Relaxed crystal structures

Na6O(PO4)Cl (F-43m), relaxed in r2SCAN+rVV10:
{"group": "F-43m", "cell": {"a": 9.298}, "sites": [["Na", "24f", 0.2364, 0, 0], ["P", "4c", 0.25, 0.25, 0.25], ["O", "4a", 0, 0, 0], ["O", "16e", 0.3463, 0.3463, 0.3463], ["Cl", "4d", 0.75, 0.75, 0.75]]}

NaCoO2 (R-3m), relaxed in r2SCAN+rVV10:
{"group": "R-3m", "cell": {"a": 2.874, "c": 15.407}, "sites": [["Na", "3a", 0, 0, 0], ["Co", "3b", 0, 0, 0.5], ["O", "6c", 0, 0, 0.2305]]}

NaNO2 (Imm2), relaxed in r2SCAN+rVV10:
{"group": "Imm2", "cell": {"a": 3.427, "b": 5.374, "c": 5.473}, "sites": [["Na", "2a", 0, 0, 0.588], ["N", "2a", 0, 0, 0.1239], ["O", "4d", 0, 0.1964, -0.0007]]}

Na4UO5 (I4/m), relaxed in r2SCAN+rVV10:
{"group": "I4/m", "cell": {"a": 7.421, "c": 4.624}, "sites": [["U", "2a", 0, 0, 0], ["O", "2b", 0, 0, 0.5], ["O", "8h", 0.26, 0.0813, 0], ["Na", "8h", 0.1943, 0.4071, 0]]}

Na4CoGa3O8 (R-3m), relaxed in r2SCAN+rVV10:
{"group": "R-3m", "cell": {"a": 5.891, "c": 15.772}, "sites": [["Co", "3a", 0, 0, 0], ["Ga", "9e", 0.5, 0, 0], ["Na", "3b", 0, 0, 0.5], ["Na", "9d", 0.5, 0, 0.5], ["O", "6c", 0, 0, 0.2662], ["O", "18h", 0.1636, -0.1636, 0.0654]]}

Na4CoGa3O8 (R-3m), relaxed in r2SCAN+rVV10:
{"group": "R-3m", "cell": {"a": 6.04, "c": 14.731}, "sites": [["Co", "3a", 0, 0, 0], ["Ga", "9d", 0.5, 0, 0.5], ["Na", "3b", 0, 0, 0.5], ["Na", "9e", 0.5, 0, 0], ["O", "6c", 0, 0, 0.2361], ["O", "18h", 0.1444, -0.1444, 0.0866]]}

Na9CoSi6O18 (R-3), relaxed in r2SCAN+rVV10:
{"group": "R-3", "cell": {"a": 10.078, "c": 12.946}, "sites": [["Co", "3a", 0, 0, 0], ["Na", "3b", 0, 0, 0.5], ["Na", "6c", 0, 0, 0.2302], ["Na", "9d", 0.5, 0, 0.5], ["Na", "9e", 0.5, 0, 0], ["Si", "18f", 0.162, -0.1515, 0.5723], ["O", "18f", 0.2617, 0.0079, 0.5018], ["O", "18f", 0.1096, -0.1072, 0.6754], ["O", "18f", 0.2606, -0.2346, 0.5738]]}

Na9CoGe6O18 (R3), no spin, relaxed in r2SCAN+rVV10:
{"group": "R3", "cell": {"a": 10.397, "c": 13.337}, "sites": [["Co", "3a", 0, 0, 0.0025], ["Na", "3a", 0, 0, 0.5697], ["Na", "3a", 0, 0, 0.2275], ["Na", "3a", 0, 0, 0.7803], ["Na", "9b", 0.4995, -0.0012, 0.4981], ["Na", "9b", 0.4811, -0.0225, -0.0006], ["Ge", "9b", 0.1786, -0.1432, 0.5763], ["Ge", "9b", -0.178, 0.1415, 0.4233], ["O", "9b", 0.2851, 0.0302, 0.5076], ["O", "9b", -0.2861, -0.0322, 0.4908], ["O", "9b", 0.1118, -0.0948, 0.6775], ["O", "9b", -0.1132, 0.1015, 0.3178], ["O", "9b", 0.3035, -0.2054, 0.58], ["O", "9b", -0.3026, 0.2054, 0.4239]]}

Na9CoGe6O18 (R3c), relaxed in r2SCAN+rVV10:
{"group": "R3c", "cell": {"a": 10.328, "c": 26.426}, "sites": [["Na", "6a", 0, 0, 0], ["Na", "6a", 0, 0, 0.1018], ["Na", "6a", 0, 0, 0.2761], ["Na", "18b", 0.0016, 0.4841, 0.1423], ["Na", "18b", 0.0336, 0.513, 0.3941], ["Co", "6a", 0, 0, 0.3873], ["Ge", "18b", 0.0154, 0.4959, 0.2695], ["Ge", "18b", 0.1748, 0.3527, 0.345], ["O", "18b", 0.0212, 0.3048, 0.6527], ["O", "18b", 0.0476, 0.1644, 0.842], ["O", "18b", 0.049, 0.2109, 0.5521], ["O", "18b", 0.1171, 0.4333, 0.7962], ["O", "18b", 0.1653, 0.0438, 0.4324], ["O", "18b", 0.2169, 0.4508, 0.8998]]}

Na9RhSi6O18 (R3c), relaxed in r2SCAN+rVV10:
{"group": "R3c", "cell": {"a": 10.143, "c": 26.049}, "sites": [["Na", "6a", 0, 0, 0], ["Na", "6a", 0, 0, 0.103], ["Na", "6a", 0, 0, 0.2704], ["Na", "18b", -0.0012, 0.4893, 0.1398], ["Na", "18b", 0.0258, 0.5127, 0.3908], ["Rh", "6a", 0, 0, 0.3853], ["Si", "18b", 0.0233, 0.5046, 0.2699], ["Si", "18b", 0.1781, 0.36, 0.3397], ["O", "18b", 0.014, 0.2831, 0.6462], ["O", "18b", 0.0693, 0.1796, 0.8357], ["O", "18b", 0.0689, 0.2164, 0.5526], ["O", "18b", 0.1113, 0.434, 0.7978], ["O", "18b", 0.1793, 0.0639, 0.435], ["O", "18b", 0.2158, 0.4435, 0.8933]]}

Na9RhSi6O18 (Pc), relaxed in r2SCAN+rVV10:
{"group": "Pn", "cell": {"a": 10.16, "b": 7.322, "c": 10.376, "beta": 90.58}, "sites": [["Rh", "2a", 0.0032, -0.0012, 0.0058], ["Na", "2a", 0.0021, 0.5427, 0.5683], ["Na", "2a", -0.0125, 0.2388, 0.2304], ["Na", "2a", 0.0076, 0.761, 0.7821], ["Na", "2a", -0.0066, 0.4904, -0.0032], ["Na", "2a", 0.2537, -0.0076, 0.2485], ["Na", "2a", 0.751, 0.0169, 0.2485], ["Na", "2a", 0.0015, 0.0103, 0.4927], ["Na", "2a", 0.1968, 0.477, 0.248], ["Na", "2a", 0.7565, 0.4721, 0.2584], ["Si", "2a", 0.0335, 0.2427, 0.7294], ["Si", "2a", -0.0287, 0.7502, 0.275], ["Si", "2a", 0.22, 0.7277, 0.4871], ["Si", "2a", 0.7682, 0.7241, 0.5151], ["Si", "2a", 0.2361, 0.2755, 0.4845], ["Si", "2a", 0.7855, 0.2709, 0.519], ["O", "2a", 0.0487, 0.0595, 0.8144], ["O", "2a", 0.9567, 0.9388, 0.1947], ["O", "2a", 0.3518, 0.8305, 0.4507], ["O", "2a", 0.6172, 0.7764, 0.5423], ["O", "2a", 0.3892, 0.2231, 0.4693], ["O", "2a", 0.654, 0.1712, 0.5625], ["O", "2a", 1.038, 0.4448, 0.7851], ["O", "2a", -0.0256, 0.5524, 0.2127], ["O", "2a", 0.1615, 0.7619, 0.6253], ["O", "2a", 0.8687, 0.7985, 0.6201], ["O", "2a", 0.146, 0.2033, 0.3705], ["O", "2a", 0.8389, 0.2237, 0.3814], ["O", "2a", 0.2415, 0.5035, 0.4728], ["O", "2a", 0.7647, 0.4958, 0.5312], ["O", "2a", 0.1033, 0.7695, 0.3741], ["O", "2a", 0.8362, 0.759, 0.3714], ["O", "2a", 0.1619, 0.2299, 0.6239], ["O", "2a", 0.9006, 0.2279, 0.6326]]}

Na9RhSi6O18 (R3), relaxed in r2SCAN+rVV10:
{"group": "R3", "cell": {"a": 10.241, "c": 12.834}, "sites": [["Na", "3a", 0, 0, 0.02], ["Rh", "3a", 0, 0, 0.2517], ["Na", "3a", 0, 0, 0.5988], ["Na", "3a", 0, 0, 0.8067], ["Na", "9b", 0.4987, 0.0046, 0.5144], ["Na", "9b", 0.501, 0.0025, 0.0229], ["Si", "9b", 0.1581, -0.1508, 0.5885], ["Si", "9b", -0.1627, 0.1386, 0.4559], ["O", "9b", 0.2113, 0.0116, 0.5263], ["O", "9b", -0.2883, -0.0188, 0.5108], ["O", "9b", 0.0886, -0.13, 0.6938], ["O", "9b", -0.1188, 0.0983, 0.3419], ["O", "9b", 0.2884, -0.1875, 0.5826], ["O", "9b", -0.2263, 0.2545, 0.4779]]}
